Relaxed structures: amorphous SiO2/HfO2 with an oxide layer of 75% Gd and 25% Al

Each slab has the added oxide between SiO2 below and HfO2 above. Learned potentials melted, quenched and relaxed it. DFT then relaxed only its middle, for up to 12 steps.

A slab (Al2Gd6Hf24O108Si24), relaxed in r2SCAN:
164
Lattice="10.5 0 0 0 10.5 0 0 0 29" pbc="T T F"
O 0.076 7.246 5.101
O 2.615 6.814 5.277
O 7.717 6.801 5.631
O 3.907 4.44 5.682
O 1.752 9.341 5.743
O 5.443 2.107 5.768
O 6.523 4.466 5.819
O 3.986 0.092 5.928
O 5.176 6.732 5.92
Si 1.427 7.761 5.853
Si 9.23 7.217 6.031
Si 3.738 6.014 6.11
O 6.92 10.473 6.114
Si 5.208 3.607 6.245
O 9.103 8.836 6.216
Si 5.449 0.635 6.448
Si 6.545 5.991 6.387
Si 2.524 10.424 6.675
O 1.488 1.186 6.901
Si 8.323 10.082 6.884
O 9.348 0.839 7.086
O 10.342 3.313 7.115
O 9.539 5.99 7.075
O 1.266 7.563 7.47
Si 0.108 1.765 7.596
O 3.376 6.123 7.695
O 5.057 3.62 7.862
Si 10.142 4.735 7.895
O 6.45 5.825 8.037
O 5.37 0.556 8.067
O 2.964 9.984 8.194
O 7.96 9.428 8.311
O 1.083 5.178 8.506
Si 2.001 6.512 8.466
Si 5.653 4.68 8.925
Si 4.172 0.146 9.073
O 0.662 1.895 9.105
O 9.148 4.431 9.124
O 3.462 1.565 9.573
O 4.37 4.994 9.885
O 2.333 7.118 9.893
Si 8.396 9.576 9.916
O 9.923 10.18 9.921
O 6.719 4.069 10
Si 1.915 1.841 10.149
O 4.474 9.741 10.355
Si 8.282 4.36 10.457
O 2.181 3.379 10.633
O 8.588 8.097 10.629
O 1.847 0.127 10.731
Si 3.461 4.28 11.037
O 7.552 10.493 10.965
Si 0.257 0.108 11.243
O 8.477 3.004 11.313
O 8.447 5.669 11.363
O 0.371 6.759 11.511
Si 1.984 6.9 11.466
O 0.378 1.703 11.56
Al 3.194 9.728 11.556
Si 9.265 7.037 11.705
Gd 6.463 2.157 11.937
O 2.83 5.546 11.936
O 4.419 3.427 12.016
O 2.504 8.244 12.205
Al 9.709 2.581 12.546
O 10.392 9.758 12.525
O 3.554 0.42 12.764
O 10.347 4.003 13.171
O 9.067 7.599 13.201
Gd 8.062 9.733 13.208
O 6.122 0.479 13.399
O 6.513 3.661 13.517
O 8.772 1.502 13.589
Si 4.615 0.281 13.948
Gd 4.185 4.447 14.065
O 6.604 7.833 14.357
Gd 0.392 8.542 14.447
O 4.058 6.645 14.631
O 4.409 9.301 14.56
O 1.081 6.509 14.657
Si 5.066 7.889 14.924
Si 7.072 3.975 14.992
O 4.358 1.432 15.092
Gd 10.34 4.744 15.066
O 8.073 5.278 15.083
O 9.252 9.944 15.138
O 2.464 4.446 15.361
Hf 9.116 1.368 15.778
O 7.685 2.745 15.802
O 5.693 4.443 15.756
O 0.056 2.679 16.037
O 2.09 8.472 16.032
Hf 2.406 6.417 16.117
Hf 7.507 6.992 16.084
O 9.358 7.612 16.332
O 5.431 7.733 16.503
Si 3.942 1.261 16.671
O 2.351 1.073 16.87
Gd 1.921 3.377 17.332
O 0.951 5.561 17.349
O 4.439 10.351 17.268
O 4.274 2.65 17.424
O 8.172 0.485 17.471
O 3.826 5.376 17.615
O 7.128 5.667 17.617
O 0.267 10.48 17.602
Hf 2.19 9.555 17.742
Hf 5.656 4.151 17.845
O 7.402 8.314 17.838
Hf 9.386 9.009 17.883
Hf 5.471 8.91 18.252
O 0.796 8.132 18.402
O 3.533 8.132 18.464
O 6.806 2.801 18.677
O 0.702 2.814 18.981
Hf 0.325 6.304 19.232
Hf 7.408 1.08 19.255
Hf 0.471 1.004 19.399
Hf 3.937 6.363 19.374
Hf 7.544 6.59 19.385
O 9.183 7.703 19.439
O 5.701 7.51 19.634
O 5.941 10.341 19.611
O 5.523 5.022 19.705
O 2.088 10.404 19.668
O 9.169 0.044 19.784
O 9.145 5.244 19.75
O 2.134 5.503 19.81
O 0.417 1.124 21.447
O 3.908 1.124 21.446
O 7.414 1.12 21.444
O 0.42 6.372 21.428
O 3.903 6.372 21.429
O 7.414 6.366 21.425
O 0.416 3.842 21.639
O 3.916 3.843 21.64
O 7.415 3.837 21.63
O 0.418 9.096 21.629
O 3.914 9.097 21.63
O 7.416 9.092 21.623
Hf 2.165 4.96 21.918
Hf 5.666 4.954 21.913
Hf 9.165 4.953 21.913
Hf 2.166 10.215 21.927
Hf 5.666 10.21 21.922
Hf 9.167 10.209 21.922
Hf 0.415 2.372 23.034
Hf 3.915 2.373 23.033
Hf 7.415 2.37 23.03
Hf 0.417 7.62 23.014
Hf 3.914 7.621 23.015
Hf 7.416 7.618 23.009
O 2.164 1.077 23.409
O 5.666 1.074 23.399
O 9.165 1.072 23.402
O 2.164 6.327 23.393
O 5.664 6.325 23.38
O 9.167 6.322 23.381
O 2.166 8.77 23.446
O 5.668 8.765 23.441
O 9.164 8.763 23.439
O 2.165 3.522 23.452
O 5.669 3.519 23.452
O 9.162 3.518 23.451

A slab (Al2Gd6Hf24O108Si24), relaxed in r2SCAN:
164
Lattice="10.5 0 0 0 10.5 0 0 0 29" pbc="T T F"
O 3.533 9.895 5.097
O 1.272 0.677 5.186
O 3.287 2.171 5.153
O 3.229 7.18 5.447
O 9.991 2.781 5.54
Si 2.821 0.724 5.7
O 2.45 4.68 5.664
O 5.011 3.895 5.841
O 9.232 0.253 5.889
Si 0.002 1.269 5.947
O 7.404 2.807 5.997
Si 3.462 3.5 6.06
Si 3.416 8.642 6.128
Si 2.376 6.126 6.358
Si 8.826 3.444 6.468
O 0.836 6.633 6.52
O 8.62 5.064 6.567
Si 6.089 3.212 6.844
O 1.993 8.897 6.924
O 7.237 9.408 7.015
O 4.726 8.61 7.061
Si 8.752 9.887 7.189
O 3.221 0.674 7.307
O 6.768 6.92 7.261
O 9.786 8.64 7.361
O 0.48 1.343 7.507
Si 0.744 7.982 7.45
O 5.498 1.942 7.667
O 3.233 3.182 7.659
Si 7.53 5.58 7.683
Si 6.188 8.374 7.679
O 6.457 4.384 7.896
O 3.021 6.167 7.873
O 9.069 2.975 8.01
Si 3.953 1.817 8.208
O 8.807 0.345 8.508
Si 9.789 1.639 8.567
O 1.082 7.511 8.989
O 8.066 5.948 9.205
O 6.049 8.695 9.248
Si 2.521 6.8 9.295
O 3.924 1.608 9.781
O 3.528 7.962 9.808
O 10.416 1.59 10.044
O 5.597 6.386 10.247
Si 5.057 7.926 10.28
O 2.525 5.691 10.454
Si 7.173 6.095 10.569
O 0.869 3.804 10.889
Si 0.034 2.512 11.347
Si 4.067 1.898 11.386
O 7.202 4.696 11.365
Si 2.227 4.488 11.47
O 3.405 3.394 11.637
O 7.617 7.33 11.57
O 5.29 8.58 11.74
O 8.984 2.795 11.777
O 5.511 1.789 12.03
O 3.092 0.79 12.077
O 7.7 9.838 12.256
Si 8.36 4.234 12.382
O 9.504 5.338 12.387
Si 6.787 8.518 12.396
O 0.804 1.888 12.634
O 1.075 9.735 12.94
Si 1.809 0.626 13.03
O 1.897 5.031 12.976
Gd 7.308 1.46 13.21
Gd 9.637 9.007 13.422
Al 0.269 5.516 13.53
O 7.756 3.659 13.749
O 6.718 8.195 13.978
O 9.058 0.478 14.215
O 0.141 7.083 14.25
O 2.262 1.05 14.576
O 0.104 4.247 14.722
Gd 2.028 3.36 14.909
O 4.265 9.22 15.266
Al 5.952 8.635 15.503
O 3.649 4.811 15.63
O 7.322 1.845 15.659
O 9.437 8.871 15.738
Gd 8.802 3.573 15.805
O 8.471 5.78 15.835
Hf 8.673 0.168 16.115
Gd 3.375 7.207 16.06
Hf 3.199 0.149 16.189
O 4.093 2.248 16.235
Hf 9.937 6.99 16.184
O 6.713 10.036 16.2
O 5.601 7.216 16.511
O 10.101 1.558 16.577
O 2.073 9.018 16.615
Si 4.352 3.815 16.7
O 1.251 6.28 16.826
O 5.939 3.82 17.009
O 1.418 3.268 17.09
Hf 6.163 1.466 17.283
Si 0.757 1.924 17.698
Gd 7.09 5.86 17.663
O 4.545 0.207 17.754
O 1.865 0.702 17.805
O 8.482 4.07 17.994
O 8.848 7.285 17.957
O 7.882 0.764 18.115
O 3.63 4.272 18.142
O 3.287 7.392 18.316
Hf 1.907 5.573 18.616
Hf 1.692 9.048 18.598
O 10.342 9.624 18.98
O 10.434 2.014 19.118
O 5.583 2.139 19.215
O 0.885 7.319 19.338
O 0.586 4.609 19.531
O 5.659 5.731 19.524
Hf 9.043 0.537 19.735
Hf 4.418 0.405 19.81
Hf 9.298 3.915 19.756
Hf 9.44 7.642 19.792
Hf 4.559 3.81 19.888
Hf 4.574 7.354 19.869
O 5.396 9.161 19.891
O 2.843 9.528 20.158
O 3.311 2.261 20.325
O 3.16 5.674 20.314
O 8.508 5.81 20.26
O 8.232 2.277 20.406
O 8.284 9.225 20.364
O 4.259 0.508 21.934
O 9.51 0.498 21.949
O 4.26 4.005 21.935
O 4.261 7.507 21.931
O 9.512 4 21.951
O 9.512 7.502 21.952
O 1.732 0.502 22.13
O 6.984 0.512 22.141
O 1.734 4.005 22.133
O 6.986 4.008 22.14
O 1.731 7.505 22.128
O 6.988 7.51 22.14
Hf 2.851 2.255 22.416
Hf 8.102 2.258 22.436
Hf 2.85 5.757 22.416
Hf 8.103 5.758 22.436
Hf 2.85 9.255 22.413
Hf 8.102 9.261 22.434
Hf 0.27 0.501 23.529
Hf 5.511 0.51 23.523
Hf 0.271 4.002 23.53
Hf 5.512 4.009 23.523
Hf 0.27 7.503 23.53
Hf 5.512 7.51 23.52
O 1.421 2.252 23.948
O 4.221 2.262 23.891
O 9.479 2.252 23.904
O 1.418 5.756 23.948
O 4.219 5.762 23.89
O 9.475 5.751 23.909
O 1.419 9.25 23.948
O 4.22 9.26 23.887
O 9.475 9.258 23.907
O 6.662 2.261 23.958
O 6.66 5.76 23.953
O 6.659 9.261 23.954

A slab (Al2Gd6Hf24O108Si24), relaxed in r2SCAN:
164
Lattice="10.5 0 0 0 10.5 0 0 0 29" pbc="T T F"
O 6.418 1.572 5.285
O 6.151 4.342 5.311
O 4.098 6.416 5.286
O 1.29 6.825 5.33
O 9.166 7.465 5.431
O 8.534 3.008 5.458
O 7.341 9.453 5.592
O 0.769 2.7 5.857
Si 6.956 3.012 5.854
O 10.021 4.987 5.92
Si 5.498 5.743 5.918
O 6.619 6.899 5.862
O 4.811 10.078 5.85
Si 6.309 0.128 6.044
Si 2.75 7.057 6.025
Si 10.364 6.546 6.06
Si 7.791 7.989 6.145
O 2.642 0.963 6.315
Si 9.867 3.431 6.265
O 2.774 8.665 6.256
Si 3.431 10.082 6.679
Si 2.055 2.389 6.813
O 3.116 3.634 6.834
O 5.06 5.32 7.425
O 2.64 6.227 7.419
O 6.863 2.955 7.488
O 6.517 0.387 7.629
O 10.346 6.828 7.671
O 9.66 3.035 7.84
Si 3.524 4.917 7.778
O 8.091 8.083 7.753
O 3.594 10.123 8.285
O 1.585 2.335 8.371
Si 6.589 1.735 8.515
Si 9.029 7.041 8.592
O 8.13 5.674 8.766
O 4.93 1.873 8.966
Si 0.186 2.728 9.093
O 3.576 4.578 9.366
Si 3.981 0.617 9.514
O 7.358 1.386 9.876
O 10.454 1.445 10.029
O 9.723 7.346 9.993
O 0.2 3.995 10.128
O 0.558 9.499 10.166
Si 7.491 5.615 10.295
O 2.602 0.826 10.371
O 6.098 4.81 10.366
O 5.073 10.425 10.508
Si 4.475 4.975 10.691
Si 1.033 0.454 10.771
O 7.188 7.164 10.766
Si 6.481 0.566 11.005
Si 10.491 8.272 11.041
O 4.059 6.472 11.133
O 8.652 5.136 11.331
O 7.256 9.733 11.537
Si 10.05 4.317 11.592
Si 7.631 8.195 11.902
O 4.097 4.085 12.01
O 1.112 7.767 12.053
O 9.244 8.445 12.17
O 0.779 0.379 12.341
O 6.381 1.489 12.291
O 9.469 2.982 12.314
O 0.652 4.975 12.618
Gd 2.631 6.394 12.669
O 6.848 7.933 13.297
Gd 4.987 2.754 13.53
Si 8.642 2.696 13.655
O 4.732 0.461 13.915
O 7.177 3.364 13.9
Gd 0.386 9.448 13.883
Gd 6.859 10.284 13.932
O 8.731 1.085 13.956
O 2.56 9.241 13.964
Si 3.323 0.018 14.556
O 2.565 1.486 14.757
O 2.93 5.35 14.81
Gd 0.699 4.779 14.949
O 9.435 3.312 14.982
Al 6.455 7.393 14.957
O 8.875 9.252 15.237
O 0.188 6.878 15.328
O 7.815 6.367 15.41
O 5.066 3.914 15.524
O 5.953 8.971 15.521
O 5.168 6.506 15.769
O 0.467 0.271 15.95
O 6.869 0.895 15.936
Si 4.162 5.21 15.882
Hf 8.994 0.937 16.057
Gd 7.443 4.206 16.095
O 3.504 10.209 16.173
Hf 9.17 7.629 16.326
O 1.337 3.243 16.592
Hf 2.067 1.296 16.749
Hf 5.427 10.297 16.924
O 8.636 2.48 17.398
O 3.784 5.38 17.494
O 7.357 7.869 17.612
O 4.116 1.513 17.684
O 9.181 4.995 17.684
O 8.804 0.013 17.755
O 6.522 5.046 17.958
O 4.676 8.667 18.045
Hf 10.49 3.45 18.143
Hf 5.62 6.827 18.14
O 9.93 8.356 18.072
O 0.529 1.438 18.318
Al 10.492 10.111 18.428
O 1.723 9.655 18.507
O 6.464 0.37 18.733
O 1.247 4.626 19.082
Hf 8.183 1.467 19.2
Hf 5.04 1.707 19.4
Hf 3.058 4.978 19.395
Hf 7.948 5.025 19.41
Hf 8.312 8.293 19.377
Hf 3.202 8.84 19.399
O 6.722 2.851 19.462
O 3.89 6.827 19.756
O 6.722 6.825 19.775
O 9.275 3.292 19.857
O 4.053 3.387 19.919
O 9.225 6.643 19.941
O 9.369 10.195 19.963
O 4.157 10.408 20.001
O 2.821 1.544 21.552
O 8.071 1.544 21.555
O 2.821 5.046 21.552
O 8.071 5.045 21.554
O 2.822 8.544 21.552
O 8.072 8.542 21.554
O 5.35 5.042 21.749
O 5.349 8.543 21.748
O 0.099 1.541 21.754
O 5.35 1.543 21.75
O 0.099 5.041 21.753
O 0.1 8.541 21.751
Hf 4.238 3.294 22.035
Hf 9.487 3.29 22.04
Hf 4.237 6.793 22.034
Hf 9.487 6.79 22.04
Hf 4.239 10.294 22.036
Hf 9.488 10.289 22.039
Hf 1.575 1.54 23.139
Hf 6.824 1.542 23.14
Hf 1.575 5.04 23.139
Hf 6.824 5.042 23.14
Hf 1.576 8.539 23.138
Hf 6.823 8.542 23.139
O 2.87 3.292 23.507
O 8.12 3.294 23.513
O 2.871 6.793 23.51
O 8.12 6.793 23.514
O 2.872 10.292 23.509
O 8.12 10.291 23.512
O 0.429 3.291 23.567
O 5.679 3.294 23.563
O 0.431 6.79 23.564
O 5.679 6.793 23.561
O 0.43 10.289 23.564
O 5.679 10.293 23.561

A slab (Al2Gd6Hf24O108Si24), relaxed in r2SCAN:
164
Lattice="10.5 0 0 0 10.5 0 0 0 29" pbc="T T F"
O 2.559 4.74 5.19
O 4.433 6.752 5.204
O 5.259 4.156 5.26
O 10.474 4.151 5.527
Si 4.066 5.213 5.638
O 2.59 8.597 5.636
O 5.955 1.586 5.744
O 5.133 9.379 5.699
O 7.864 3.404 5.937
O 10.284 9.016 5.915
Si 4.122 8.143 6.043
Si 6.244 3.152 6.124
Si 1.242 4.993 6.141
O 0.971 6.608 6.173
O 7.634 10.082 6.201
Si 1.165 8.214 6.344
Si 6.064 0.06 6.358
Si 9.262 3.897 6.602
Si 8.955 9.348 6.84
O 3.843 5.244 7.237
O 9.126 5.378 7.244
O 8.441 7.936 7.414
O 4.256 7.725 7.641
O 5.896 3.523 7.67
O 1.379 4.453 7.693
O 9.848 2.943 7.816
O 5.434 0.229 7.858
O 1.408 8.662 7.877
O 6.817 6.023 8.017
Si 8.358 6.497 8.094
O 9.446 10.3 8.054
Si 3.867 6.323 8.431
O 3.087 0.327 8.747
Si 6.134 4.733 8.731
Si 0.545 3.571 8.79
O 2.474 6.543 9.14
Si 4.648 0.528 9.218
O 1.538 2.385 9.246
Si 1.766 7.978 9.316
O 4.865 5.531 9.448
Si 1.974 0.939 9.749
O 8.663 6.58 9.667
Si 9.517 10.425 9.666
O 6.975 4.093 9.942
O 0.597 0.102 10.028
O 4.679 1.989 9.995
O 0.02 4.357 10.066
O 0.472 7.585 10.146
O 5.277 9.974 10.308
O 8.654 1.113 10.377
O 2.684 8.789 10.374
O 8.934 9.105 10.424
Si 9.466 7.594 10.617
O 2.748 1.002 11.191
Si 6.638 4.041 11.524
Si 4.173 2.174 11.622
O 5.095 3.658 11.845
Si 8.735 1.674 11.906
Si 5.31 10.039 11.93
Si 2.706 8.592 12.001
O 7.747 2.961 12.094
Gd 9.885 4.548 12.086
O 9.419 6.979 12.114
O 10.205 2.286 12.177
O 7.05 5.438 12.2
O 5.153 1.084 12.404
O 2.656 7.052 12.453
O 6.657 9.356 12.543
O 4.086 9.213 12.559
O 3.015 2.79 12.681
O 1.439 9.294 12.759
Gd 1.388 1.14 13.008
O 8.534 0.574 13.062
Gd 3.309 4.981 13.163
O 1.069 5.097 13.213
Hf 7.623 6.872 13.501
Gd 0.715 7.29 13.806
Si 7.657 9.89 13.762
O 8.582 8.598 14.058
O 8.807 5.66 14.455
O 6.064 7.157 14.557
O 4.69 4.518 15.03
O 6.836 10.413 15.022
O 1.618 0.921 15.123
O 2.728 6.199 15.083
O 10.139 3.042 15.275
O 4.421 1.344 15.719
O 0.653 8.342 15.764
O 4.025 9.381 15.919
Al 2.985 0.284 15.95
Hf 9.129 4.449 16.034
Gd 4.652 7.199 16.083
O 0.449 5.656 16.239
Al 5.587 10.325 16.204
Hf 4.431 3.215 16.342
Si 2.034 5.385 16.296
O 7.482 3.381 16.468
O 2.479 3.839 16.594
Gd 0.493 1.936 16.891
Hf 0.196 7.521 17.351
O 6.05 8.824 17.366
O 2.364 0.689 17.57
O 8.924 6.195 17.613
O 2.453 6.386 17.564
O 5.976 0.772 17.719
O 5.957 6.209 17.736
O 9.03 1.089 17.784
O 9.964 3.747 17.978
O 9.192 8.739 17.96
Hf 7.357 2.245 18.057
O 5.265 3.45 18.157
Hf 7.438 7.594 18.189
O 1.311 8.605 18.726
Hf 5.839 4.97 19.289
Hf 9.285 5.002 19.304
O 3.815 8.747 19.299
Hf 5.615 9.997 19.301
Hf 2.342 10.306 19.314
Hf 9.088 10.27 19.301
O 7.591 3.78 19.356
Hf 2.506 7.085 19.408
O 7.341 8.931 19.649
O 0.528 6.203 19.716
O 0.472 0.599 19.769
O 7.462 0.926 19.835
O 7.547 6.232 19.815
O 4.073 0.763 19.86
O 4.128 6.023 19.855
O 2.283 4.859 21.46
O 5.784 4.86 21.461
O 9.285 4.859 21.459
O 2.284 10.108 21.462
O 5.783 10.109 21.462
O 9.286 10.108 21.462
O 2.284 2.134 21.654
O 5.784 2.135 21.656
O 9.282 2.135 21.654
O 2.283 7.386 21.652
O 5.784 7.386 21.655
O 9.284 7.385 21.654
Hf 0.532 1.019 21.944
Hf 4.033 1.019 21.945
Hf 7.533 1.02 21.945
Hf 0.533 6.27 21.942
Hf 4.033 6.27 21.943
Hf 7.533 6.27 21.943
Hf 2.284 3.605 23.043
Hf 5.784 3.606 23.044
Hf 9.284 3.606 23.043
Hf 2.284 8.855 23.044
Hf 5.785 8.856 23.045
Hf 9.285 8.855 23.045
O 0.533 4.9 23.417
O 4.033 4.9 23.417
O 7.535 4.899 23.416
O 4.034 10.149 23.42
O 7.534 10.148 23.419
O 0.534 10.15 23.419
O 0.533 2.458 23.466
O 4.034 2.458 23.47
O 7.533 2.458 23.472
O 0.534 7.707 23.468
O 4.033 7.708 23.469
O 7.534 7.707 23.471

A slab (Al2Gd6Hf24O108Si24), relaxed in r2SCAN:
164
Lattice="10.5 0 0 0 10.5 0 0 0 29" pbc="T T F"
O 8.712 0.802 5.296
O 0.924 1.578 5.41
O 3.571 0.845 5.463
O 9.361 3.34 5.538
O 3.072 6.178 5.452
O 2.744 3.464 5.552
O 8.337 8.736 5.737
O 6.132 10.405 5.694
Si 9.87 1.815 5.875
O 0.664 5.128 5.859
O 8.807 6.131 5.947
O 4.128 8.732 5.922
Si 2.43 1.911 5.98
Si 7.721 10.218 6.039
Si 2.249 4.91 6.1
Si 4.583 10.281 6.221
Si 9.651 4.77 6.282
Si 3.612 7.319 6.508
Si 8.448 7.494 6.778
O 4.711 6.505 7.386
O 9.931 1.533 7.479
O 7.008 7.413 7.471
O 2.352 7.602 7.518
O 2.51 1.845 7.607
O 2.392 4.998 7.725
O 7.852 10.403 7.652
O 4.439 0.126 7.824
O 9.295 4.494 7.854
O 7.606 2.42 8.148
O 9.434 7.773 8.056
O 6.715 4.896 8.236
Si 6.062 6.389 8.246
Si 8.604 1.15 8.333
Si 3.667 1.329 8.625
Si 7.96 3.932 8.607
Si 2.115 6.365 8.556
O 4.771 2.489 9.002
O 0.617 6.301 9.13
Si 10.018 7.389 9.509
O 5.741 6.898 9.737
O 9.231 0.766 9.752
O 2.821 0.93 9.933
O 2.893 6.37 10.013
O 0.083 8.817 9.985
O 8.408 4.356 10.073
Si 5.224 2.915 10.54
O 4.96 4.518 10.627
Si 10.015 10.161 10.662
O 9.162 6.705 10.754
O 6.821 2.747 10.938
Si 5.453 5.985 11.037
Si 8.317 5.415 11.26
O 0.751 0.316 11.451
Si 2.42 0.638 11.495
O 8.776 9.674 11.595
O 4.521 2.09 11.703
Si 2.746 6.251 11.651
O 6.883 5.979 11.784
O 3.342 9.955 12.023
O 4.353 6.642 12.053
O 2.398 4.742 12.176
O 1.842 7.392 12.329
Si 7.594 2.954 12.382
O 6.393 0.115 12.527
O 8.597 1.668 12.522
O 2.189 1.943 12.511
O 8.57 4.312 12.483
Si 7.993 0.097 12.654
Al 5.267 1.429 13.147
Si 2.097 3.447 13.196
Gd 4.838 8.922 13.362
O 6.431 2.806 13.521
O 0.517 3.426 13.61
Si 1.563 8.047 13.867
Gd 0.059 1.049 14.118
O 1.096 9.608 14.063
O 8.602 10.211 14.066
O 4.413 0.439 14.279
O 3.054 3.535 14.515
O 0.469 7.033 14.473
O 3.083 8.18 14.537
Gd 9.986 5.118 14.669
O 6.538 8.735 15.021
O 7.762 5.079 15.094
Gd 2.877 10.216 15.694
O 1.546 1.547 15.758
Gd 6.1 3.739 15.858
Hf 7.685 10.227 15.918
O 6.441 1.319 15.998
O 9.469 0.891 16.109
O 0.914 4.473 16.147
Al 2.314 3.175 16.155
Gd 7.359 6.945 16.221
O 5.766 5.686 16.948
O 8.832 8.684 16.981
O 3.857 2.831 17.234
O 1.315 9.863 17.349
O 8.916 5.675 17.492
Hf 0.284 1.249 17.617
O 4.005 10.34 17.593
O 6.689 9.991 17.727
O 1.466 2.935 17.813
Hf 5.593 1.184 17.947
O 6.482 3.029 17.891
O 3.431 6.398 17.942
Hf 0.194 4.57 18.086
Hf 0.041 8.545 18.115
O 9.459 2.772 18.198
O 0.622 6.626 18.235
Hf 5.227 6.196 18.796
O 6.869 7.562 18.781
O 9.65 10.473 18.834
Hf 2.964 2.991 19.222
Hf 7.827 3.132 19.32
Hf 8.349 6.303 19.318
Hf 7.88 9.709 19.279
Hf 2.907 10.034 19.263
O 1.75 1.13 19.353
O 7.177 1.157 19.515
O 1.668 4.639 19.523
O 6.885 4.974 19.533
Hf 2.321 6.624 19.46
O 1.567 8.539 19.563
O 4.326 1.271 19.724
O 4.268 4.612 19.79
O 4.196 7.985 19.818
O 9.3 8.129 19.777
O 9.462 4.641 19.855
O 3.051 2.888 21.417
O 8.306 2.907 21.416
O 3.056 6.378 21.423
O 8.309 6.406 21.415
O 3.05 9.901 21.426
O 8.303 9.895 21.424
O 0.328 2.9 21.618
O 5.58 2.897 21.604
O 0.336 6.401 21.615
O 5.582 6.394 21.606
O 0.329 9.897 21.631
O 5.575 9.899 21.62
Hf 4.459 1.149 21.907
Hf 9.716 1.15 21.909
Hf 4.46 4.644 21.901
Hf 9.716 4.652 21.902
Hf 4.467 8.143 21.904
Hf 9.716 8.147 21.914
Hf 1.8 2.896 23.006
Hf 7.044 2.902 22.997
Hf 1.799 6.392 23.008
Hf 7.049 6.397 22.997
Hf 1.8 9.896 23.014
Hf 7.047 9.899 23.005
O 3.09 1.149 23.383
O 0.649 1.15 23.439
O 5.897 1.155 23.43
O 8.336 1.156 23.371
O 0.646 4.65 23.435
O 3.089 4.635 23.377
O 5.895 4.648 23.426
O 8.336 4.656 23.368
O 0.651 8.142 23.444
O 3.091 8.139 23.371
O 5.9 8.145 23.428
O 8.339 8.148 23.38

A slab (Al2Gd6Hf24O108Si24), relaxed in r2SCAN:
164
Lattice="10.5 0 0 0 10.5 0 0 0 29" pbc="T T F"
O 4.519 5.859 5.166
O 6.736 7.377 5.305
O 4.384 8.617 5.268
O 4.951 3.143 5.501
O 8.844 5.83 5.644
O 5.227 0.574 5.703
Si 5.155 7.275 5.689
O 8.979 3.137 5.843
O 2.621 10.382 5.955
O 0.638 4.596 6.1
Si 4.517 4.554 6.157
Si 8.043 7.101 6.24
Si 4.161 9.939 6.175
O 8.569 0.456 6.349
O 9.036 8.365 6.302
O 1.422 2.11 6.41
Si 9.541 4.578 6.359
Si 5.426 1.963 6.518
Si 8.461 1.982 6.864
O 3.075 4.313 6.851
Si 1.598 0.597 6.991
Si 1.624 3.633 6.964
O 6.899 2.22 7.083
Si 9.264 9.726 7.139
O 0.322 10.137 7.183
O 5.689 4.797 7.264
O 5.017 7.252 7.316
O 7.51 6.721 7.738
O 4.37 9.854 7.814
O 4.508 1.939 7.872
O 9.303 4.631 7.993
Si 6.006 6.187 8.037
O 9.339 2.092 8.246
O 2.257 0.732 8.469
O 1.1 3.578 8.517
O 8.564 9.489 8.606
Si 3.866 0.668 8.655
Si 10.008 3.449 8.878
O 5.767 6.048 9.617
Si 9.058 9.286 10.124
O 4.38 0.614 10.197
O 9.614 3.762 10.38
O 10.317 10.277 10.354
O 9.392 7.772 10.454
Gd 10.121 5.874 10.947
O 7.787 9.762 11.049
Si 5.477 6.45 11.16
O 1.353 1.705 11.302
O 5.795 8.034 11.352
O 3.896 6.238 11.484
Si 0.084 0.724 11.642
Si 4.958 1.134 11.642
O 6.059 2.255 11.601
O 3.034 3.786 11.682
O 9.271 1.526 12.04
Si 6.709 9.145 12.033
Gd 7.99 3.187 12.2
O 6.441 5.66 12.162
Si 2.385 2.432 12.304
Si 2.915 5.277 12.34
O 1.341 5.661 12.308
O 5.665 10.341 12.537
O 3.642 1.417 12.593
O 9.035 5.191 12.596
O 0.424 10.278 12.922
O 7.403 8.708 13.464
O 1.641 2.831 13.701
O 3.362 5.298 13.91
Al 6.864 5.733 13.87
Gd 0.049 4.672 14.13
O 6.48 4.039 14.206
Al 9.828 10.335 14.233
O 9.046 3.11 14.319
O 8.248 0.582 14.678
O 5.735 6.822 14.693
O 8.255 6.481 14.759
Si 8.183 8.081 14.832
Gd 6.088 10.476 14.871
O 9.668 8.73 14.985
O 5.004 1.936 15.221
Si 2.806 5.393 15.441
Si 5.942 3.241 15.486
O 0.25 0.629 15.578
Gd 2.212 1.861 15.617
O 1.277 5.804 15.565
O 4.428 8.902 15.846
Hf 9.147 2.041 15.9
Si 4.995 7.354 15.971
O 7.252 8.819 15.98
O 3.069 3.918 16.13
O 0.361 3.214 16.236
O 7.263 2.672 16.332
O 3.716 6.418 16.316
O 5.537 4.294 16.698
Gd 0.293 9.427 17.16
O 2.444 0.013 17.306
O 8.747 0.271 17.517
O 5.637 7.442 17.542
O 1.992 8.003 17.847
O 2.186 2.412 17.905
O 9.087 8.058 17.873
Hf 3.724 9.123 17.857
O 5.597 10.103 17.884
O 9.077 2.916 18.041
Hf 3.913 3.667 18.037
Hf 7.441 9.252 18.018
O 5.424 2.249 18.066
Hf 0.604 3.755 18.145
Hf 7.006 3.66 18.185
O 2.401 4.868 18.705
O 0.04 5.571 18.741
O 7.592 5.507 18.788
O 0.312 0.157 19.139
O 5.237 4.698 19.152
Hf 9.077 1.27 19.347
Hf 1.89 6.701 19.308
Hf 9.091 6.77 19.347
Hf 2.119 1.071 19.399
Hf 5.71 6.55 19.354
Hf 5.513 0.942 19.492
O 7.413 0.053 19.643
O 3.727 10.324 19.581
O 3.861 7.543 19.66
O 7.26 7.882 19.799
O 3.749 2.441 19.907
O 0.382 2.611 19.853
O 7.274 2.571 19.879
O 0.301 7.79 19.951
O 2.063 1.363 21.513
O 5.555 1.361 21.514
O 9.05 1.361 21.515
O 2.06 6.619 21.488
O 5.553 6.614 21.492
O 9.052 6.616 21.489
O 2.06 3.889 21.698
O 5.555 3.887 21.709
O 9.056 3.886 21.704
O 2.062 9.146 21.686
O 5.565 9.144 21.689
O 9.06 9.144 21.687
Hf 0.308 2.775 21.996
Hf 3.807 2.771 22
Hf 7.305 2.773 22.002
Hf 0.31 8.029 21.967
Hf 3.811 8.027 21.968
Hf 7.31 8.026 21.971
Hf 2.063 0.105 23.091
Hf 5.562 0.105 23.093
Hf 9.06 0.105 23.092
Hf 2.059 5.367 23.077
Hf 5.555 5.367 23.084
Hf 9.057 5.367 23.079
O 0.307 6.659 23.438
O 3.805 6.659 23.446
O 7.305 6.66 23.447
O 0.309 1.4 23.466
O 3.809 1.399 23.475
O 7.305 1.401 23.476
O 0.309 4.22 23.513
O 3.804 4.217 23.521
O 7.307 4.22 23.519
O 0.312 9.457 23.505
O 3.813 9.455 23.505
O 7.314 9.456 23.51
